Relaxed structures: Pnma Co2Si(001) on P6/mmm NbB2(10-11)

3 cells of Co2Si(001) on 4 of NbB2(10-11), with [1-10] along [1-210]; the film is strained by +4.7% and −4.1% in the plane and +0.6% along its normal. The learned potential PET-MAD placed the film on the substrate, for up to three pairs of terminations. DFT then relaxed up to 6 Å on each side of the interface, with the rest of the substrate held and the rest of the film rigid, and the same atoms of each slab alone.

The interface (48 B, 48 Co, 24 Nb and 24 Si atoms), relaxed in r2SCAN+rVV10:
144
Lattice="-6.1965 0 0 0 -8.5368 0 0 0 38.4" pbc="T T F"
B -6.195 -6.623 6.509
B -3.097 -6.623 6.509
B -4.646 -2.355 6.509
B -1.548 -2.355 6.509
Nb -4.645 -8.415 6.899
Nb -1.547 -8.415 6.899
B -4.646 -5.993 6.915
B -1.548 -5.993 6.915
Nb -6.194 -4.146 6.899
Nb -3.096 -4.146 6.899
B -6.196 -1.725 6.915
B -3.097 -1.725 6.915
B -4.646 -4.895 8.538
B -1.548 -4.895 8.538
B -6.196 -0.627 8.538
B -3.097 -0.627 8.538
Nb -6.195 -6.731 8.901
Nb -3.097 -6.731 8.901
Nb -4.646 -2.463 8.901
Nb -1.548 -2.463 8.901
B -3.098 -4.322 9.23
B 0 -4.322 9.23
B -4.647 -0.053 9.23
B -1.549 -0.053 9.23
B -4.647 -7.458 10.627
B -1.549 -7.458 10.627
B -3.098 -3.189 10.627
B 0 -3.189 10.627
Nb -4.647 -5.045 10.976
Nb -1.548 -5.045 10.976
Nb -6.196 -0.776 10.976
Nb -3.098 -0.776 10.976
B -3.098 -6.913 11.326
B 0 -6.913 11.326
B -4.647 -2.645 11.326
B -1.549 -2.645 11.326
B -3.098 -5.789 12.717
B 0 -5.789 12.717
B -4.647 -1.52 12.717
B -1.549 -1.52 12.717
Nb -1.551 -7.635 13.047
Nb -4.646 -7.621 13.058
Nb -3.099 -3.363 13.056
Nb -0.001 -3.357 13.054
B -4.645 -5.224 13.414
B -1.551 -5.224 13.413
B -6.193 -0.956 13.417
B -3.106 -0.954 13.418
B -6.194 -8.357 14.804
B -3.105 -8.346 14.813
B -4.645 -4.093 14.804
B -1.541 -4.09 14.815
Nb -0.005 -5.945 15.125
Nb -1.559 -1.651 15.115
Nb -3.082 -5.931 15.162
Nb -4.646 -1.687 15.179
B -4.645 -7.807 15.539
B -1.556 -7.78 15.497
B -6.196 -3.53 15.498
B -3.087 -3.538 15.507
B -4.63 -6.657 16.919
B -1.547 -6.63 16.878
B -3.105 -2.375 16.854
B -0.002 -2.409 16.892
Nb -3.096 -8.521 17.207
Nb -0.041 -8.487 17.195
Nb -4.625 -4.235 17.181
Nb -1.534 -4.237 17.244
B -6.153 -6.072 17.509
B -1.56 -1.849 17.474
B -3.111 -6.104 17.724
B -4.678 -1.891 17.772
Co -2.959 -2.638 18.795
Co -1.375 -6.389 18.886
Co -5.054 -0.478 19.188
Si -5.767 -5.063 19.377
Si -0.927 -1.808 19.423
Si -3.41 -7.462 19.55
Co -3.502 -5.149 19.645
Co -5.131 -2.854 19.83
Co -1.226 -8.318 20.192
Co -1.281 -3.978 20.313
Co -5.352 -6.93 20.612
Co -3.254 -1.139 20.657
Si -3.277 -3.31 21.219
Si -1.216 -6.092 21.256
Si -5.399 -0.556 21.397
Co -5.25 -4.647 21.579
Co -3.063 -7.439 21.705
Co -1.091 -1.851 21.664
Co -0.736 -7.943 22.536
Co -2.776 -5.074 22.459
Co -4.836 -2.34 22.507
Si -4.664 -6.397 22.839
Si -0.572 -3.617 22.824
Si -2.611 -0.735 22.855
Co -0.553 -5.716 23.57
Co -2.62 -2.881 23.584
Co -4.682 -0.028 23.587
Co -2.612 -7.133 24.078
Co -4.684 -4.304 24.051
Co -0.55 -1.457 24.05
Si -0.553 -7.852 24.8
Si -2.618 -5.006 24.8
Si -4.684 -2.16 24.8
Co -4.842 -6.547 25.114
Co -0.711 -3.702 25.114
Co -2.776 -0.856 25.114
Co -1.078 -6.067 26.018
Co -3.143 -3.221 26.018
Co -5.209 -0.375 26.018
Si -3.3 -7.607 26.332
Si -5.365 -4.761 26.332
Si -1.234 -1.915 26.332
Co -1.247 -8.319 27.07
Co -3.313 -5.474 27.07
Co -5.378 -2.628 27.07
Co -5.383 -6.9 27.525
Co -1.252 -4.054 27.525
Co -3.318 -1.209 27.525
Si -1.215 -6.173 28.306
Si -3.28 -3.327 28.306
Si -5.346 -0.481 28.306
Co -3.127 -7.481 28.613
Co -5.192 -4.635 28.613
Co -1.061 -1.79 28.613
Co -0.715 -7.972 29.472
Co -2.781 -5.127 29.472
Co -4.846 -2.281 29.472
Si -4.744 -6.473 29.748
Si -0.613 -3.627 29.748
Si -2.678 -0.782 29.748
Co -0.578 -5.74 30.632
Co -2.644 -2.894 30.632
Co -4.709 -0.048 30.632
Co -2.618 -7.153 30.999
Co -4.683 -4.307 30.999
Co -0.552 -1.461 30.999
Si -0.501 -7.821 31.764
Si -2.566 -4.975 31.764
Si -4.632 -2.129 31.764
Co -4.74 -6.479 31.95
Co -0.609 -3.634 31.95
Co -2.675 -0.788 31.95

The strained slab of Pnma Co2Si(001) alone (48 Co and 24 Si atoms), relaxed in r2SCAN+rVV10:
72
Lattice="-6.1965 0 0 0 -8.5368 0 0 0 25.92" pbc="T T F"
Co -1.102 -6.124 6.53
Co -3.168 -3.279 6.53
Co -5.234 -0.433 6.53
Si -3.266 -7.624 6.714
Si -5.33 -4.778 6.713
Si -1.2 -1.933 6.713
Co -1.193 -8.317 7.524
Co -3.258 -5.472 7.524
Co -5.324 -2.626 7.524
Co -5.283 -6.875 7.821
Co -1.152 -4.03 7.821
Co -3.217 -1.184 7.821
Si -1.15 -6.159 8.74
Si -3.215 -3.313 8.74
Si -5.28 -0.467 8.74
Co -3.116 -7.506 9.023
Co -5.181 -4.66 9.023
Co -1.05 -1.815 9.023
Co -0.723 -8.01 9.916
Co -2.789 -5.165 9.916
Co -4.854 -2.319 9.916
Si -4.699 -6.472 10.197
Si -0.568 -3.627 10.197
Si -2.633 -0.781 10.197
Co -0.544 -5.749 10.982
Co -2.609 -2.904 10.982
Co -4.674 -0.058 10.982
Co -2.613 -7.179 11.448
Co -4.679 -4.334 11.448
Co -0.548 -1.488 11.448
Si -0.541 -7.88 12.193
Si -2.606 -5.034 12.193
Si -4.672 -2.188 12.193
Co -4.83 -6.575 12.507
Co -0.699 -3.73 12.507
Co -2.765 -0.884 12.507
Co -1.066 -6.095 13.412
Co -3.132 -3.249 13.412
Co -5.197 -0.404 13.412
Si -3.288 -7.635 13.725
Si -5.354 -4.789 13.725
Si -1.223 -1.943 13.725
Co -1.236 -8.348 14.463
Co -3.301 -5.502 14.463
Co -5.367 -2.656 14.463
Co -5.371 -6.928 14.918
Co -1.24 -4.082 14.918
Co -3.306 -1.237 14.918
Si -1.203 -6.2 15.699
Si -3.269 -3.355 15.699
Si -5.334 -0.509 15.699
Co -3.115 -7.509 16.006
Co -5.181 -4.663 16.006
Co -1.05 -1.818 16.006
Co -0.703 -8 16.865
Co -2.769 -5.155 16.865
Co -4.834 -2.309 16.865
Si -4.732 -6.501 17.141
Si -0.601 -3.655 17.141
Si -2.666 -0.81 17.141
Co -0.567 -5.768 18.026
Co -2.632 -2.922 18.026
Co -4.698 -0.076 18.026
Co -2.606 -7.181 18.392
Co -4.671 -4.335 18.392
Co -0.54 -1.489 18.392
Si -0.489 -7.849 19.157
Si -2.555 -5.003 19.157
Si -4.62 -2.157 19.157
Co -4.729 -6.507 19.343
Co -0.598 -3.662 19.343
Co -2.663 -0.816 19.343
